Relaxed structures: Fm-3m YH2(111) on P63mc GaN(0001)A

3 cells of YH2(111) on 4 of GaN(0001)A, with [11-2] along [11-20]; the film is strained by +0.1% and +0.1% in the plane and +0.1% along its normal. The learned potential PET-MAD placed the film on the substrate, for up to three pairs of terminations. DFT then relaxed up to 6 Å on each side of the interface, with the rest of the substrate held and the rest of the film rigid, and the same atoms of each slab alone.

The interface (36 Ga, 24 H, 36 N and 12 Y atoms), relaxed in r2SCAN+rVV10:
108
Lattice="6.3647 0 0 -3.1824 5.512 0 0 0 48" pbc="T T F"
N 1.593 0.886 6.876
N -0.026 3.689 6.878
N 3.21 3.69 6.876
Ga -1.589 4.594 7.421
Ga 0.217 1.96 7.483
Ga 2.969 1.961 7.482
Ga 1.592 4.343 7.483
N -0.011 1.831 9.416
N 3.195 1.831 9.415
N -1.59 4.594 9.44
N 1.592 4.606 9.415
Ga 4.774 0.918 10.049
Ga 1.593 0.893 10.051
Ga -0.022 3.688 10.05
Ga 3.207 3.688 10.05
N 1.591 0.919 11.999
N 4.774 0.919 11.999
N 0 3.675 11.999
N 3.182 3.675 11.999
Ga 0 1.837 12.638
Ga 3.182 1.837 12.638
Ga -1.591 4.593 12.638
Ga 1.591 4.593 12.638
N 0 1.837 14.591
N 3.182 1.837 14.591
N -1.591 4.593 14.591
N 1.591 4.593 14.591
Ga 1.591 0.919 15.229
Ga 4.774 0.919 15.229
Ga 0 3.675 15.229
Ga 3.182 3.675 15.229
N 1.591 0.919 17.182
N 4.774 0.919 17.182
N 0 3.675 17.182
N 3.182 3.675 17.182
Ga 0 1.837 17.821
Ga 3.182 1.837 17.821
Ga -1.591 4.593 17.821
Ga 1.591 4.593 17.821
N 0 1.837 19.773
N 3.182 1.837 19.773
N -1.591 4.593 19.773
N 1.591 4.593 19.773
Ga 1.591 0.919 20.412
Ga 4.774 0.919 20.412
Ga 0 3.675 20.412
Ga 3.182 3.675 20.412
N 1.591 0.919 22.365
N 4.774 0.919 22.365
N 0 3.675 22.365
N 3.182 3.675 22.365
Ga 0 1.837 23.004
Ga 3.182 1.837 23.004
Ga -1.591 4.593 23.004
Ga 1.591 4.593 23.004
N 1.594 4.607 24.946
N -0.004 1.839 24.958
N 3.173 1.839 24.963
N -1.587 4.583 24.959
Ga 1.579 0.909 25.568
Ga 4.769 0.92 25.601
Ga 0.025 3.678 25.593
Ga 3.168 3.684 25.584
N 1.565 0.886 27.534
N 0.057 3.686 27.535
N 3.16 3.693 27.543
N 4.756 0.946 27.554
Ga 3.137 1.846 28.078
Ga -1.562 4.543 28.073
Ga -0.005 1.855 28.198
Ga 1.61 4.661 28.401
H -1.439 4.29 29.747
H 2.842 1.868 29.75
N 0.015 1.852 30.096
Y 0.862 0.1 31.195
Y 4.435 1.694 31.183
Y 0.976 3.526 31.243
H 3.222 3.492 31.832
H -0.168 5.445 31.841
H 2.073 5.412 32.059
H 0.023 1.879 32.306
H 4.22 1.762 33.458
H 1.044 3.645 33.49
H -2.172 5.452 33.463
Y 3.182 3.588 34.21
Y -0.072 5.469 34.212
Y -0.011 1.817 34.321
H 2.111 1.786 34.988
H -1.1 3.639 34.987
H 2.084 5.445 34.964
H -0.03 1.784 36.483
H 3.153 3.622 36.483
H -0.03 5.459 36.483
Y 2.091 1.784 37.225
Y -1.092 3.621 37.225
Y 2.091 5.459 37.225
H 4.213 1.785 37.995
H 1.03 3.622 37.995
H -2.152 5.459 37.995
H 2.09 1.782 39.514
H -1.092 3.62 39.514
H 2.09 5.457 39.514
Y 4.215 1.782 40.191
Y 1.033 3.62 40.191
Y -2.15 5.457 40.191
H -0.031 1.787 41.118
H 3.152 3.624 41.118
H -0.031 5.462 41.118

The strained slab of Fm-3m YH2(111) alone (24 H and 12 Y atoms), relaxed in r2SCAN+rVV10:
36
Lattice="6.3647 0 0 -3.1824 5.512 0 0 0 24" pbc="T T F"
H 2.088 1.792 6.657
H -1.094 3.629 6.657
H 2.088 5.466 6.657
Y 4.21 1.792 7.6
Y 1.028 3.629 7.6
Y -2.155 5.466 7.6
H -0.033 1.792 8.218
H 3.149 3.629 8.218
H -0.033 5.466 8.218
H 4.21 1.792 9.761
H 1.028 3.629 9.761
H -2.154 5.466 9.761
Y -0.033 1.791 10.498
Y 3.149 3.628 10.498
Y -0.033 5.465 10.498
H 2.088 1.791 11.268
H -1.094 3.628 11.268
H 2.088 5.465 11.268
H -0.031 1.793 12.747
H 3.152 3.63 12.747
H -0.031 5.468 12.747
Y 2.09 1.793 13.489
Y -1.093 3.63 13.489
Y 2.09 5.467 13.489
H 4.212 1.793 14.259
H 1.029 3.631 14.259
H -2.153 5.468 14.259
H 2.089 1.791 15.778
H -1.093 3.628 15.778
H 2.089 5.466 15.778
Y 4.214 1.791 16.454
Y 1.032 3.628 16.454
Y -2.151 5.466 16.454
H -0.032 1.796 17.382
H 3.151 3.633 17.382
H -0.032 5.47 17.382

The interface (36 Ga, 24 H, 36 N and 12 Y atoms), relaxed in r2SCAN+rVV10:
108
Lattice="6.3647 0 0 -3.1824 5.512 0 0 0 50.4" pbc="T T F"
Ga 3.207 3.675 7.348
N 3.183 3.672 9.28
N 1.587 0.918 9.427
N 4.774 0.918 9.426
N -0.002 3.671 9.428
Ga -0.001 1.836 9.82
Ga 3.182 1.805 9.872
Ga -1.565 4.608 9.873
Ga 1.565 4.607 9.87
N 0.001 1.837 11.885
N 3.183 1.847 11.88
N -1.599 4.588 11.881
N 1.6 4.588 11.88
Ga 1.589 0.92 12.453
Ga 4.778 0.92 12.452
Ga 0.001 3.671 12.453
Ga 3.183 3.675 12.477
N 1.591 0.919 14.436
N 4.774 0.919 14.436
N 0 3.675 14.436
N 3.182 3.675 14.436
Ga 0 1.837 15.075
Ga 3.182 1.837 15.075
Ga -1.591 4.593 15.075
Ga 1.591 4.593 15.075
N 0 1.837 17.028
N 3.182 1.837 17.028
N -1.591 4.593 17.028
N 1.591 4.593 17.028
Ga 1.591 0.919 17.667
Ga 4.774 0.919 17.667
Ga 0 3.675 17.667
Ga 3.182 3.675 17.667
N 1.591 0.919 19.619
N 4.774 0.919 19.619
N 0 3.675 19.619
N 3.182 3.675 19.619
Ga 0 1.837 20.258
Ga 3.182 1.837 20.258
Ga -1.591 4.593 20.258
Ga 1.591 4.593 20.258
N 0 1.837 22.21
N 3.182 1.837 22.21
N -1.591 4.593 22.21
N 1.591 4.593 22.21
Ga 1.591 0.919 22.849
Ga 4.774 0.919 22.849
Ga 0 3.675 22.849
Ga 3.182 3.675 22.849
N 1.591 0.919 24.802
N 4.774 0.919 24.802
N 0 3.675 24.802
N 3.182 3.675 24.802
Ga 0 1.837 25.441
Ga 3.182 1.837 25.441
Ga -1.591 4.593 25.441
Ga 1.591 4.593 25.441
N -0.013 1.841 27.419
N 3.168 1.839 27.4
N -1.6 4.586 27.397
N 1.561 4.591 27.388
Ga 1.581 0.903 27.995
Ga 4.755 0.902 28.006
Ga 3.156 3.694 28.01
Ga -0.016 3.686 28.072
N 3.136 3.696 29.923
N 1.585 0.896 29.983
N 4.743 0.928 29.963
N -0.055 3.674 30.051
Ga 3.17 1.886 30.435
Ga -0.015 1.826 30.476
Ga -1.679 4.561 30.761
Y 1.598 4.634 31.252
H 3.179 2.057 32.137
H -0.181 1.347 32.183
H 0.011 4.665 33.004
Y 1.744 0.798 33.305
Y -1.322 2.897 33.359
H 0.677 2.537 34.067
H -2.394 4.577 34.114
H 3.659 1.399 34.159
H 1.778 0.873 35.523
H -1.377 2.812 35.545
H 1.768 4.582 35.652
Y 3.937 0.904 36.276
Y 0.751 2.761 36.3
Y -2.501 4.618 36.31
H -0.343 0.934 37.037
H 2.854 2.746 37.012
H -0.34 4.595 37.016
H 3.909 0.923 38.527
H 0.726 2.76 38.527
H -2.456 4.598 38.527
Y -0.336 0.922 39.27
Y 2.846 2.76 39.27
Y -0.336 4.597 39.27
H 1.786 0.923 40.039
H -1.396 2.761 40.039
H 1.786 4.598 40.039
H -0.336 0.921 41.558
H 2.846 2.758 41.558
H -0.336 4.596 41.558
Y 1.789 0.921 42.235
Y -1.394 2.758 42.235
Y 1.789 4.596 42.235
H 3.908 0.926 43.162
H 0.725 2.763 43.162
H -2.457 4.6 43.162
